Relaxed surfaces of Nb3O6In4 (P-6m2)

Miller indices refer to the conventional cell with roughly a = 3.0 Å, c = 24.2 Å. A slab's termination, or an adsorbate's site, needn't be the most stable one. Unless it was free, the lattice is the bulk crystal's, which may come from another functional.

A (0001) slab (4 In, 3 Nb and 6 O atoms), relaxed in r2SCAN+rVV10:
13
Lattice="2.9777 0 0 -1.4889 2.5788 0 0 0 35.9913" pbc="T T F"
In 0 0 7.388
O 0 0 9.622
Nb 0 1.719 10.89
O 0 0 12.145
In 0 0 14.447
O 0 0 16.741
Nb 0 1.719 17.996
O 0 0 19.25
In 0 0 21.545
O 0 0 23.846
Nb 0 1.719 25.101
O 0 0 26.369
In 0 0 28.603

A (10-17) slab (20 In, 15 Nb and 30 O atoms), relaxed in r2SCAN+rVV10 with the first 22 atoms held:
65
Lattice="2.9777 0 0 1.4889 30.2216 0 0 0 24.7896" pbc="T T F"
Nb 2.978 11.682 10.904
O 1.489 13.2 10.963
Nb 2.978 20.466 11.016
O 1.489 21.985 11.075
Nb 2.978 29.251 11.128
O 2.978 0.559 11.195
O 2.978 9.639 11.526
O 2.978 18.434 11.646
O 2.978 27.22 11.758
In 1.489 6.313 12.265
In 1.489 15.052 12.342
In 1.489 23.827 12.447
In 2.978 2.345 12.525
Nb 1.489 10.141 12.972
O 2.978 11.659 13.031
Nb 1.489 18.926 13.084
O 2.978 20.445 13.143
Nb 1.489 27.711 13.196
O 2.978 29.24 13.263
O 1.489 8.099 13.595
O 1.489 16.894 13.714
O 1.489 25.679 13.827
In 1.489 10.479 7.311
In 1.489 19.224 7.47
O 2.978 12.499 7.622
In 1.489 27.942 7.602
O 2.978 21.316 7.742
O 2.978 30.04 7.841
In 2.978 5.778 7.944
Nb 1.489 13.233 8.862
O 2.978 14.618 8.984
Nb 1.489 22.04 8.966
Nb 2.978 0.55 9.064
O 2.978 23.423 9.099
O 1.489 1.966 9.164
O 1.489 11.19 9.502
O 1.489 20.006 9.604
O 1.489 28.764 9.727
In 2.978 7.987 10.027
In 2.978 16.641 10.011
In 2.978 25.436 10.136
In 1.489 3.897 10.15
In 2.978 13.413 14.476
In 2.978 22.192 14.587
In 1.489 0.692 14.768
In 2.978 4.403 14.777
Nb 2.978 8.603 15.005
O 1.489 10.105 15.125
Nb 2.978 17.424 15.119
O 1.489 18.923 15.202
Nb 2.978 26.21 15.228
O 1.489 27.71 15.312
O 2.978 6.574 15.442
O 2.978 15.382 15.875
O 2.978 24.17 15.981
In 1.489 11.688 16.757
Nb 1.489 6.965 16.862
In 1.489 20.473 16.882
O 2.978 8.32 17.14
Nb 1.489 16.058 17.136
In 1.489 29.122 17.125
Nb 1.489 24.842 17.246
O 2.978 17.446 17.261
O 2.978 26.236 17.376
In 1.489 4.136 17.79

A (10-11) slab (20 In, 15 Nb and 30 O atoms), relaxed in r2SCAN+rVV10 with the first 23 atoms held:
65
Lattice="2.9777 0 0 1.4889 24.3751 0 0 0 27.7664" pbc="T T F"
O 2.978 5.281 11.696
Nb 2.978 23.739 11.931
O 2.978 7.786 11.963
In 2.978 10 12.198
In 2.978 13.011 12.519
Nb 1.489 6.436 12.684
O 2.978 15.225 12.754
O 2.978 17.73 13.021
In 2.978 20.026 13.265
O 2.978 22.31 13.508
Nb 1.489 16.393 13.743
O 1.489 0.428 13.773
In 1.489 2.712 14.016
O 1.489 5.008 14.261
O 1.489 7.514 14.527
Nb 1.489 23.466 14.495
In 1.489 9.728 14.763
In 1.489 12.738 15.083
Nb 2.978 6.163 15.248
O 1.489 14.952 15.318
O 1.489 17.457 15.585
In 1.489 19.753 15.829
O 1.489 22.037 16.072
In 2.978 13.95 6.974
O 2.978 15.955 7.783
In 2.978 20.708 7.861
O 2.978 18.392 8.173
In 1.489 3.287 8.608
O 2.978 22.893 8.561
Nb 1.489 17.091 8.651
O 1.489 0.971 8.843
O 1.489 5.511 9.327
In 1.489 10.127 9.321
Nb 1.489 24.047 9.349
O 1.489 7.978 9.544
In 1.489 13.367 9.746
Nb 2.978 6.661 10.109
O 1.489 15.575 10.184
O 1.489 18.019 10.535
In 1.489 20.341 10.594
O 1.489 22.625 10.946
O 2.978 0.676 11.223
Nb 2.978 16.683 11.212
In 2.978 2.994 11.34
O 2.978 0.15 16.326
Nb 2.978 16.097 16.263
In 2.978 2.488 16.707
O 2.978 4.816 16.879
O 2.978 7.285 16.994
Nb 2.978 23.203 17.007
In 2.978 10.863 17.357
O 2.978 14.516 17.587
Nb 1.489 6.058 17.737
O 2.978 16.913 18.296
In 2.978 19.32 18.642
O 2.978 21.776 18.625
Nb 1.489 15.508 18.662
O 2.978 24.268 18.891
Nb 1.489 22.948 19.444
In 1.489 2.27 19.507
O 1.489 4.729 19.461
O 1.489 7.249 19.595
In 2.978 13.074 19.636
In 1.489 9.628 19.918
Nb 2.978 5.953 20.197

A (11-20) slab (28 In, 21 Nb and 42 O atoms), relaxed in r2SCAN+rVV10:
91
Lattice="5.1575 0 0 0 24.2383 0 0 0 23.7131" pbc="T T F"
In 0.007 10.545 6.815
In 0.007 13.693 6.815
In 5.113 3.595 7.002
In 5.113 20.643 7.002
Nb 1.481 0 7.589
O 0.079 1.262 7.614
O 0.105 5.886 7.574
Nb 1.53 7.134 7.586
O 0.096 8.418 7.574
O 0.096 15.82 7.574
Nb 1.53 17.105 7.586
O 0.105 18.352 7.574
O 0.079 22.977 7.614
In 2.597 10.618 8.464
In 2.597 13.62 8.464
In 2.554 3.571 8.561
In 2.554 20.667 8.561
O 2.599 1.211 8.843
O 2.599 23.027 8.843
O 2.597 5.938 8.884
Nb 4.294 7.147 8.937
O 2.607 8.391 8.871
O 2.607 15.847 8.871
Nb 4.294 17.091 8.937
O 2.597 18.3 8.884
Nb 4.29 0 8.974
In 0.017 10.635 10.178
In 0.017 13.604 10.178
In 5.152 3.59 10.263
In 5.152 20.649 10.263
Nb 1.723 0 10.415
O 5.15 1.238 10.399
O 5.151 5.926 10.394
Nb 1.73 7.162 10.406
O 5.151 8.411 10.385
O 5.151 15.828 10.385
Nb 1.73 17.076 10.406
O 5.151 18.312 10.394
O 5.15 23.001 10.399
Nb 4.283 0 11.857
O 2.56 1.247 11.857
In 2.578 3.587 11.857
O 2.571 5.923 11.857
Nb 4.291 7.164 11.857
O 2.577 8.422 11.857
In 2.593 10.647 11.857
In 2.593 13.591 11.857
O 2.577 15.816 11.857
Nb 4.291 17.075 11.857
O 2.571 18.315 11.857
In 2.578 20.651 11.857
O 2.56 22.991 11.857
Nb 1.723 0 13.298
O 5.15 1.238 13.315
O 5.151 5.926 13.319
Nb 1.73 7.162 13.307
O 5.151 8.411 13.328
O 5.151 15.828 13.328
Nb 1.73 17.076 13.307
O 5.151 18.312 13.319
O 5.15 23.001 13.315
In 5.152 3.59 13.45
In 0.017 10.635 13.535
In 0.017 13.604 13.535
In 5.152 20.649 13.45
Nb 4.29 0 14.739
O 2.597 5.938 14.829
Nb 4.294 7.147 14.776
O 2.607 8.391 14.842
O 2.607 15.847 14.842
Nb 4.294 17.091 14.776
O 2.597 18.3 14.829
O 2.599 1.211 14.87
O 2.599 23.027 14.87
In 2.554 3.571 15.152
In 2.597 10.618 15.249
In 2.597 13.62 15.249
In 2.554 20.667 15.152
Nb 1.481 0 16.124
O 0.079 1.262 16.099
O 0.105 5.886 16.139
Nb 1.53 7.134 16.127
O 0.096 8.418 16.139
O 0.096 15.82 16.139
Nb 1.53 17.105 16.127
O 0.105 18.352 16.139
O 0.079 22.977 16.099
In 5.113 3.595 16.711
In 5.113 20.643 16.711
In 0.007 10.545 16.898
In 0.007 13.693 16.898

A (10-13) slab (20 In, 15 Nb and 30 O atoms), relaxed in r2SCAN+rVV10 with the first 24 atoms held:
65
Lattice="2.9777 0 0 1.4889 25.443 0 0 0 26.7991" pbc="T T F"
O 1.489 23.501 11.307
Nb 2.978 4.162 11.451
O 2.978 15.94 11.601
In 1.489 7.751 11.694
Nb 2.978 22.045 11.745
In 2.978 0.246 12.006
Nb 1.489 14.486 12.039
In 2.978 18.14 12.303
In 1.489 10.635 12.615
O 2.978 2.446 12.708
O 2.978 20.328 13.002
O 1.489 12.756 13.292
O 2.978 4.846 13.474
O 2.978 22.717 13.764
Nb 1.489 3.378 13.908
O 1.489 15.156 14.058
In 2.978 6.967 14.151
Nb 1.489 21.261 14.202
Nb 2.978 13.701 14.496
In 2.978 24.905 14.462
In 1.489 17.356 14.76
In 2.978 9.851 15.071
O 1.489 1.662 15.165
O 1.489 19.544 15.458
In 2.978 20.061 7.16
In 1.489 12.537 7.342
O 2.978 4.01 8.041
O 2.978 21.928 8.25
O 1.489 14.35 8.545
O 2.978 6.349 8.708
Nb 1.489 4.91 8.948
In 2.978 8.476 8.911
O 2.978 24.247 9.055
In 1.489 1.078 9.251
O 1.489 16.69 9.328
Nb 1.489 22.885 9.298
Nb 2.978 15.312 9.594
In 1.489 18.881 9.719
In 2.978 11.496 9.963
O 1.489 3.256 10.285
O 1.489 21.163 10.542
O 2.978 13.574 10.84
O 1.489 5.603 11.022
O 2.978 11.989 15.746
O 1.489 4.058 15.92
O 1.489 21.936 16.19
Nb 2.978 2.611 16.331
O 2.978 14.377 16.481
Nb 2.978 20.513 16.615
In 1.489 6.128 16.771
Nb 1.489 12.953 16.91
In 1.489 24.086 16.969
In 2.978 16.465 17.487
O 2.978 0.903 17.596
In 1.489 8.975 17.916
O 2.978 18.857 17.967
O 1.489 11.244 18.248
O 2.978 3.285 18.401
Nb 1.489 1.852 18.681
O 2.978 21.283 18.658
O 1.489 13.644 18.925
Nb 1.489 19.872 18.981
Nb 2.978 12.296 19.257
In 2.978 5.388 19.491
In 2.978 23.454 19.679

A (11-23) slab (32 In, 24 Nb and 48 O atoms), relaxed in r2SCAN+rVV10 with the first 38 atoms held:
104
Lattice="5.1575 0 0 2.5788 24.6464 0 0 0 26.308" pbc="T T F"
O 5.158 0.153 11.003
In 2.579 9.621 11.234
O 5.158 17.535 11.178
In 5.158 2.412 11.42
In 5.158 19.806 11.597
O 5.158 4.683 11.838
In 2.579 12.597 11.783
O 5.158 22.065 12.013
Nb 1.719 5.915 12.065
O 2.579 14.787 12.186
Nb 6.877 23.297 12.24
O 5.158 7.161 12.295
Nb 4.298 16.033 12.416
O 5.158 24.53 12.468
O 2.579 17.265 12.643
In 5.158 9.351 12.698
In 2.579 2.142 12.884
In 2.579 19.536 13.061
In 5.158 12.328 13.247
O 2.579 4.414 13.302
Nb 4.298 5.645 13.529
O 2.579 21.795 13.477
O 5.158 14.517 13.65
Nb 4.298 23.028 13.705
O 2.579 6.891 13.759
Nb 1.719 15.763 13.88
O 2.579 24.26 13.932
O 5.158 16.995 14.107
In 2.579 9.081 14.162
In 5.158 1.873 14.348
In 5.158 19.266 14.525
In 2.579 12.058 14.711
O 5.158 4.144 14.767
O 5.158 21.525 14.942
Nb 1.719 5.376 14.994
O 2.579 14.248 15.115
O 5.158 6.621 15.223
Nb 6.877 22.758 15.169
In 5.168 13.376 6.946
O 2.676 5.327 7.698
Nb 4.075 6.524 7.842
O 2.656 22.662 7.934
O 2.667 7.844 8.043
In 2.577 10.075 7.974
O 5.273 15.437 8.004
Nb 4.048 23.875 8.021
In 5.15 2.901 8.07
O 0.098 0.524 8.237
Nb 6.702 16.707 8.21
In 5.135 20.277 8.216
O 5.278 17.944 8.38
In 2.596 13.118 8.527
O 5.182 5.22 8.95
O 5.198 22.589 9.105
Nb 1.719 6.39 9.211
O 5.182 7.624 9.287
O 2.615 15.289 9.297
O 2.609 0.319 9.402
In 5.159 9.9 9.373
Nb 6.88 23.762 9.417
Nb 4.303 16.512 9.547
In 2.574 2.727 9.664
O 2.605 17.711 9.668
In 2.571 20.114 9.846
In 5.168 12.877 10.152
O 2.589 4.951 10.433
O 2.597 22.331 10.626
Nb 4.314 6.169 10.657
O 2.578 7.406 10.837
O 5.162 15.046 10.769
Nb 4.317 23.551 10.843
Nb 1.735 16.282 11.001
Nb 4.313 15.5 15.297
O 5.147 23.974 15.381
O 2.575 16.712 15.543
In 5.163 8.776 15.811
In 2.582 1.564 15.932
In 2.584 18.94 16.102
O 2.59 3.913 16.272
Nb 4.29 5.126 16.433
In 5.164 11.742 16.533
O 2.589 21.292 16.468
O 5.188 14.017 16.579
Nb 4.288 22.515 16.593
O 2.6 6.342 16.688
Nb 1.715 15.252 16.777
O 2.595 23.705 16.876
O 5.181 16.456 16.986
In 5.162 1.395 17.538
In 2.586 8.53 17.453
O 5.266 3.657 17.564
In 5.169 18.782 17.703
O 5.253 21.054 17.737
Nb 1.549 4.901 17.763
In 2.58 11.572 17.936
O 2.701 13.777 17.923
Nb 6.69 22.298 17.94
O 5.269 6.16 18.003
Nb 4.15 15.058 18.078
O 5.261 23.56 18.18
O 2.717 16.307 18.354
In 5.158 8.225 19.011
In 2.59 1.007 19.067
In 2.599 18.396 19.231

A (10-12) slab (20 In, 15 Nb and 30 O atoms), relaxed in r2SCAN+rVV10 with the first 31 atoms held:
65
Lattice="2.9777 0 0 0 24.781 0 0 0 29.3975" pbc="T T F"
In 0 9.3 11.805
Nb 1.489 5.704 11.918
O 1.489 21.945 11.859
In 0 12.261 12.435
O 1.489 24.397 12.38
In 1.489 1.863 12.859
O 0 14.439 12.898
Nb 0 22.992 12.96
O 1.489 4.121 13.339
O 0 16.903 13.422
O 1.489 6.585 13.863
In 0 19.162 13.903
Nb 1.489 15.499 14.002
In 1.489 8.763 14.327
Nb 0 5.168 14.441
O 0 21.408 14.381
O 0 23.86 14.903
In 1.489 11.724 14.957
In 0 1.326 15.381
O 1.489 13.902 15.42
Nb 1.489 22.455 15.483
O 0 3.584 15.861
O 1.489 16.366 15.945
O 0 6.049 16.386
In 1.489 18.625 16.425
Nb 0 14.962 16.525
In 0 8.227 16.849
O 1.489 20.872 16.903
Nb 1.489 4.631 16.963
O 1.489 23.323 17.425
In 0 11.187 17.479
In 0 13.794 6.956
O 0 15.664 8.046
In 0 20.405 8.593
O 0 18.055 8.666
Nb 1.489 16.718 9.014
O 0 22.496 9.517
In 1.489 12.913 9.744
O 0 0.123 10.058
In 0 2.464 10.164
O 1.489 15.058 10.379
Nb 1.489 23.562 10.426
O 0 4.659 11.005
O 1.489 17.446 10.985
In 1.489 19.747 11.271
O 0 7.104 11.542
Nb 0 16.05 11.518
In 1.489 0.8 18.033
O 0 13.365 17.971
Nb 0 21.941 17.956
O 1.489 3.105 18.431
O 0 15.842 18.452
O 1.489 5.567 18.864
Nb 1.489 14.471 18.93
In 0 18.053 19.206
O 0 20.389 19.446
Nb 0 4.193 19.455
In 1.489 7.773 19.482
O 0 22.845 19.909
Nb 1.489 21.488 20.369
In 0 0.296 20.8
O 0 2.679 20.985
O 0 5.184 21.371
Nb 1.489 3.813 21.884
In 0 7.321 22.296

A (10-14) slab (20 In, 15 Nb and 30 O atoms), relaxed in r2SCAN+rVV10 with the first 24 atoms held:
65
Lattice="2.9777 0 0 0 26.3419 0 0 0 26.4571" pbc="T T F"
Nb 0 16.432 11.124
O 0 25.476 11.236
In 0 12.544 11.338
Nb 1.489 23.986 11.536
O 1.489 6.7 11.654
In 1.489 20.046 11.728
Nb 0 5.198 11.949
In 0 1.247 12.136
O 0 14.593 12.21
In 1.489 8.749 12.526
O 1.489 22.159 12.627
O 0 3.372 13.04
O 0 16.911 13.197
Nb 1.489 15.422 13.497
O 1.489 24.466 13.609
In 1.489 11.534 13.711
Nb 0 22.976 13.909
O 0 5.69 14.026
In 0 19.036 14.101
Nb 1.489 4.188 14.321
In 1.489 0.237 14.508
O 1.489 13.583 14.583
In 0 7.739 14.898
O 0 21.149 15
In 0 3.588 7.201
In 1.489 11.053 7.285
O 0 16.561 7.745
O 1.489 24.159 8.131
O 0 5.352 8.45
O 0 18.862 8.588
In 1.489 13.768 8.691
Nb 1.489 17.45 8.707
O 1.489 0.075 9.011
In 0 21.075 9.032
Nb 0 24.979 9.111
O 0 7.622 9.435
In 1.489 2.171 9.624
Nb 1.489 6.204 9.59
In 0 9.735 9.862
O 1.489 15.625 9.874
O 0 23.206 10.292
O 1.489 4.417 10.679
O 1.489 17.885 10.816
O 1.489 2.412 15.461
O 1.489 15.882 15.576
Nb 0 14.418 15.829
O 0 23.46 15.952
Nb 1.489 22 16.241
O 1.489 4.744 16.356
In 1.489 17.971 16.548
Nb 0 3.284 16.668
In 0 10.298 16.667
O 0 12.573 16.758
In 0 25.469 17.151
O 1.489 20.177 17.443
In 1.489 6.684 17.628
O 0 1.511 17.921
O 0 14.732 18.004
Nb 1.489 13.269 18.056
O 1.489 22.493 18.333
Nb 0 21.124 18.521
O 0 3.865 18.733
Nb 1.489 2.491 18.958
In 0 16.789 19.125
In 1.489 10.788 19.672
